Relaxed structures: P63/mmc GaSe(0001) on R-3m GeSb2Te4(0001)

4 cells of GaSe(0001) on 3 of GeSb2Te4(0001), with [2-1-10] along [10-10]; the film is strained by −1.8% and −1.8% in the plane and +1.2% along its normal. The learned potential PET-MAD placed the film on the substrate, for up to three pairs of terminations. DFT then relaxed up to 6 Å on each side of the interface, with the rest of the substrate held and the rest of the film rigid, and the same atoms of each slab alone.

The interface (24 Ga, 6 Ge, 12 Sb, 24 Se and 24 Te atoms), relaxed in r2SCAN+rVV10:
90
Lattice="0 7.3783 0 -6.3898 -3.6891 0 0 0 64" pbc="T T F"
Te -6.388 -1.229 7.483
Te -2.128 -1.229 7.483
Te -4.258 2.46 7.483
Sb -6.384 1.232 9.182
Sb -2.124 1.232 9.182
Sb -4.254 4.921 9.182
Te -6.388 -3.687 11.192
Te -4.258 0.002 11.192
Te -2.129 3.691 11.192
Ge -2.13 -1.23 12.849
Ge -4.26 2.459 12.849
Ge 0 2.459 12.849
Te -4.26 -2.459 14.538
Te -2.13 1.23 14.538
Te 0 4.919 14.538
Sb -4.26 0 16.546
Sb 0 0 16.546
Sb -2.13 3.689 16.546
Te -2.13 -1.23 18.246
Te -4.26 2.459 18.246
Te 0 2.459 18.246
Te -4.26 -2.459 21.202
Te -2.13 1.23 21.202
Te 0 4.919 21.202
Sb -4.26 0 22.902
Sb 0 0 22.902
Sb -2.13 3.689 22.902
Te -2.13 -1.23 24.91
Te -4.26 2.459 24.91
Te 0 2.459 24.91
Ge -4.26 -2.459 26.599
Ge -2.13 1.23 26.599
Ge 0 4.919 26.599
Te -4.25 0.008 28.269
Te -2.142 3.697 28.27
Te -0.001 7.368 28.27
Sb -2.131 -1.228 30.276
Sb -4.263 2.461 30.276
Sb -0.002 2.46 30.268
Te -4.289 -2.442 31.966
Te -2.107 1.249 31.965
Te -0.003 4.89 31.966
Se -6.367 -1.209 35.479
Se -3.189 0.627 35.509
Se -6.366 2.501 35.507
Se -3.155 4.316 35.507
Ga -5.292 -3.039 36.688
Ga -2.106 -1.208 36.694
Ga -5.319 0.637 36.688
Ga -2.099 2.467 36.688
Ga -5.299 -3.05 39.117
Ga -2.106 -1.208 39.12
Ga -5.304 0.636 39.117
Ga -2.104 2.478 39.117
Se -6.366 -1.208 40.307
Se -3.171 0.636 40.307
Se -6.366 2.481 40.307
Se -3.171 4.325 40.307
Se -5.298 -3.051 43.603
Se -2.103 -1.206 43.603
Se -5.298 0.639 43.603
Se -2.103 2.483 43.603
Ga -6.362 -1.206 44.792
Ga -3.167 0.638 44.792
Ga -6.362 2.483 44.792
Ga -3.167 4.328 44.792
Ga -6.364 -1.205 47.225
Ga -3.169 0.64 47.225
Ga -6.364 2.484 47.225
Ga -3.169 4.329 47.225
Se -5.299 -3.049 48.416
Se -2.104 -1.205 48.416
Se -5.299 0.64 48.416
Se -2.104 2.484 48.416
Se -6.362 -1.207 51.713
Se -3.167 0.638 51.713
Se -6.362 2.482 51.713
Se -3.167 4.327 51.713
Ga -5.296 -3.052 52.903
Ga -2.102 -1.207 52.903
Ga -5.296 0.638 52.903
Ga -2.102 2.482 52.903
Ga -5.304 -3.052 55.339
Ga -2.11 -1.207 55.339
Ga -5.304 0.637 55.339
Ga -2.11 2.482 55.339
Se -6.369 -1.206 56.53
Se -3.174 0.639 56.53
Se -6.369 2.483 56.53
Se -3.174 4.328 56.53

The strained slab of P63/mmc GaSe(0001) alone (24 Ga and 24 Se atoms), relaxed in r2SCAN+rVV10:
48
Lattice="0 7.3783 0 -6.3898 -3.6891 0 0 0 34.56" pbc="T T F"
Se -6.359 -1.206 6.765
Se -3.164 0.639 6.765
Se -6.359 2.483 6.765
Se -3.164 4.328 6.765
Ga -5.295 -3.051 7.952
Ga -2.1 -1.206 7.952
Ga -5.295 0.638 7.952
Ga -2.1 2.483 7.952
Ga -5.298 -3.053 10.383
Ga -2.103 -1.208 10.383
Ga -5.298 0.636 10.383
Ga -2.103 2.481 10.383
Se -6.363 -1.208 11.572
Se -3.168 0.637 11.572
Se -6.363 2.481 11.572
Se -3.168 4.326 11.572
Se -5.295 -3.05 14.868
Se -2.101 -1.205 14.868
Se -5.295 0.639 14.868
Se -2.101 2.484 14.868
Ga -6.36 -1.206 16.057
Ga -3.165 0.639 16.057
Ga -6.36 2.484 16.057
Ga -3.165 4.328 16.057
Ga -6.361 -1.204 18.49
Ga -3.166 0.64 18.49
Ga -6.361 2.485 18.49
Ga -3.166 4.329 18.49
Se -5.296 -3.049 19.681
Se -2.101 -1.204 19.681
Se -5.296 0.64 19.681
Se -2.101 2.485 19.681
Se -6.359 -1.206 22.978
Se -3.164 0.639 22.978
Se -6.359 2.483 22.978
Se -3.164 4.328 22.978
Ga -5.294 -3.051 24.169
Ga -2.099 -1.206 24.169
Ga -5.294 0.638 24.169
Ga -2.099 2.483 24.169
Ga -5.302 -3.051 26.604
Ga -2.107 -1.207 26.604
Ga -5.302 0.638 26.604
Ga -2.107 2.483 26.604
Se -6.366 -1.205 27.795
Se -3.171 0.639 27.795
Se -6.366 2.484 27.795
Se -3.171 4.328 27.795
